Relaxed structures from a DFT study of 4H-SiC (P63mc) with Ga on 2.08% of the C sites (1.0×10²¹ cm⁻³); periodic array of neutral dopants, site beside 4 Si (hexagonal), at the undoped r2SCAN lattice

They can include metastable forms, forms that only their symmetry keeps from distorting, and reference structures, such as a clean host or a free molecule. Many lattices were held, and may come from another functional.

A doped cell (47 C, 1 Ga and 48 Si atoms, net moment 1 μB), relaxed in r2SCAN on the undoped crystal's lattice:
96
Lattice="0 0 -10.0772 -9.2335 -5.3309 0 -9.2335 5.3309 0" pbc="T T T"
Si -10.772 -2.673 -10.074
Si -7.681 -2.659 -10.07
Si -4.61 -2.662 -10.074
Si -15.376 0.008 -10.07
Si -12.311 -0.015 -10.07
Si -9.234 -0.015 -10.07
Si -6.168 0.008 -10.07
Si -7.701 2.669 -10.074
Si -4.63 2.672 -10.07
C -9.187 -5.304 -8.274
C -3.124 0.027 -8.274
C -10.772 2.612 -8.274
C -10.772 -2.674 -8.182
C -7.685 -2.66 -8.186
C -4.609 -2.661 -8.182
C -15.38 0.005 -8.186
C -12.311 -0.011 -8.186
C -9.234 -0.011 -8.186
C -6.165 0.005 -8.186
C -7.702 2.67 -8.182
C -4.626 2.671 -8.186
Si -1.539 -0.888 -7.847
Si -9.222 -3.558 -7.567
Si -6.148 -3.55 -7.556
Si -16.926 -0.877 -7.567
Si -13.85 -0.888 -7.556
Si -10.772 -0.897 -7.556
Si -7.695 -0.888 -7.556
Si -4.619 -0.877 -7.567
Si -12.302 1.769 -7.567
Si -9.243 1.769 -7.567
Si -6.163 1.781 -7.556
Si -3.089 1.773 -7.567
C -12.352 -3.497 -5.665
C -9.193 -3.497 -5.665
C -6.145 -3.548 -5.662
C -16.859 -0.882 -5.665
C -13.85 -0.888 -5.666
C -10.772 -0.901 -5.662
C -7.695 -0.888 -5.666
C -4.686 -0.882 -5.665
Ga -1.539 -0.888 -5.689
C -12.34 1.714 -5.665
C -9.205 1.713 -5.665
C -6.167 1.783 -5.662
Si -10.772 -2.673 -5.04
Si -4.61 -2.662 -5.04
Si -13.882 -2.637 -5.036
Si -7.663 -2.637 -5.036
Si -15.349 0.013 -5.036
Si -12.32 -0.042 -5.036
Si -9.225 -0.042 -5.036
Si -6.196 0.013 -5.036
Si -7.701 2.669 -5.04
Si -9.01 -5.202 -4.923
Si -3.301 0.129 -4.923
Si -10.772 2.408 -4.923
C -10.772 -2.669 -3.154
C -4.614 -2.664 -3.154
C -7.697 2.667 -3.154
C -9.187 -5.304 -3.072
C -7.681 -2.657 -3.149
C -15.375 0.007 -3.149
C -12.312 -0.016 -3.149
C -9.233 -0.016 -3.149
C -6.17 0.007 -3.149
C -3.124 0.027 -3.072
C -10.772 2.612 -3.072
C -4.63 2.674 -3.149
Si -10.772 -4.434 -2.515
Si -7.653 -4.418 -2.487
Si -15.395 -1.767 -2.514
Si -12.317 -1.787 -2.514
Si -9.228 -1.787 -2.514
Si -6.15 -1.767 -2.514
Si -3.085 -1.781 -2.515
Si -10.772 0.84 -2.487
Si -13.838 0.889 -2.514
Si -7.706 0.889 -2.514
Si -4.658 0.913 -2.487
Si -9.226 3.55 -2.515
C -10.772 -4.44 -0.633
C -7.655 -4.42 -0.624
C -15.397 -1.767 -0.62
C -12.316 -1.789 -0.62
C -9.229 -1.789 -0.62
C -6.148 -1.767 -0.62
C -3.08 -1.778 -0.633
C -10.772 0.843 -0.624
C -13.838 0.89 -0.62
C -7.707 0.89 -0.62
C -4.656 0.911 -0.624
C -9.231 3.553 -0.633
Si -9.203 -5.313 -0.049
Si -3.108 0.017 -0.049
Si -10.772 2.631 -0.049

A doped cell (47 C, 1 Ga and 48 Si atoms, net moment 1 μB), relaxed in r2SCAN on the undoped crystal's lattice:
96
Lattice="0 0 -10.0772 -9.2335 -5.3309 0 -9.2335 5.3309 0" pbc="T T T"
Si -4.618 -2.666 -10.073
Si -9.233 0.001 -10.073
Si -4.616 2.665 -10.073
C -4.623 -2.669 -8.185
C -10.809 -2.605 -8.189
C -7.658 -2.605 -8.189
C -15.319 0.002 -8.189
C -12.311 0 -8.195
C -9.233 0.007 -8.185
C -6.156 0 -8.195
C -3.148 0.002 -8.189
Ga 0 0 -8.228
C -10.806 2.604 -8.189
C -7.661 2.604 -8.189
C -4.61 2.662 -8.185
Si -13.81 -0.897 -7.557
Si -4.657 -0.897 -7.557
Si -10.785 -0.85 -7.557
Si -7.682 -0.85 -7.557
Si -12.338 1.747 -7.557
Si -6.129 1.747 -7.557
Si -6.157 -3.555 -7.547
Si -9.233 -3.299 -7.454
Si -1.76 -1.016 -7.454
Si -9.233 1.779 -7.547
Si -3.076 1.776 -7.547
Si -7.474 4.315 -7.454
C -6.163 -3.558 -5.654
C -13.836 -0.895 -5.664
C -10.774 -0.873 -5.664
C -7.693 -0.873 -5.664
C -4.631 -0.895 -5.664
C -12.324 1.768 -5.664
C -9.233 1.785 -5.654
C -6.143 1.768 -5.664
C -3.071 1.773 -5.654
C -9.233 -3.498 -5.597
C -1.587 -0.916 -5.597
C -7.646 4.415 -5.597
Si 0 0 -5.073
Si -4.622 -2.668 -5.035
Si -10.783 -2.639 -5.018
Si -7.684 -2.639 -5.018
Si -15.361 -0.004 -5.018
Si -12.311 0 -5.03
Si -9.233 0.006 -5.035
Si -6.156 0 -5.03
Si -3.106 -0.004 -5.018
Si -10.79 2.643 -5.018
Si -7.677 2.643 -5.018
Si -4.612 2.663 -5.035
C -10.782 -2.644 -3.151
C -7.685 -2.644 -3.151
C -15.366 -0.002 -3.151
C -3.101 -0.002 -3.151
C 0 0 -3.173
C -10.786 2.646 -3.151
C -7.681 2.646 -3.151
C -4.617 -2.665 -3.147
C -12.311 0 -3.144
C -9.233 0 -3.147
C -6.156 0 -3.144
C -4.617 2.665 -3.147
Si -7.667 -4.427 -2.569
Si -1.566 0.904 -2.569
Si -9.233 3.522 -2.569
Si -12.318 -1.773 -2.51
Si -9.233 -1.775 -2.518
Si -6.149 -1.773 -2.51
Si -3.079 -1.778 -2.518
Si -13.843 0.892 -2.51
Si -10.773 0.88 -2.51
Si -7.694 0.88 -2.51
Si -4.624 0.892 -2.51
Si -6.154 3.553 -2.518
C -7.649 -4.416 -0.706
C -1.584 0.915 -0.706
C -9.233 3.502 -0.706
C -12.316 -1.773 -0.62
C -9.233 -1.777 -0.622
C -6.15 -1.773 -0.62
C -3.078 -1.777 -0.622
C -13.844 0.891 -0.62
C -10.773 0.882 -0.62
C -7.694 0.882 -0.62
C -4.623 0.891 -0.62
C -6.155 3.554 -0.622
Si 0 0 -0.293
Si -10.774 -2.664 -0.008
Si -7.693 -2.664 -0.008
Si -15.387 0.001 -0.008
Si -12.311 0 0.001
Si -6.156 0 0.001
Si -3.08 0.001 -0.008
Si -10.773 2.663 -0.008
Si -7.694 2.663 -0.008
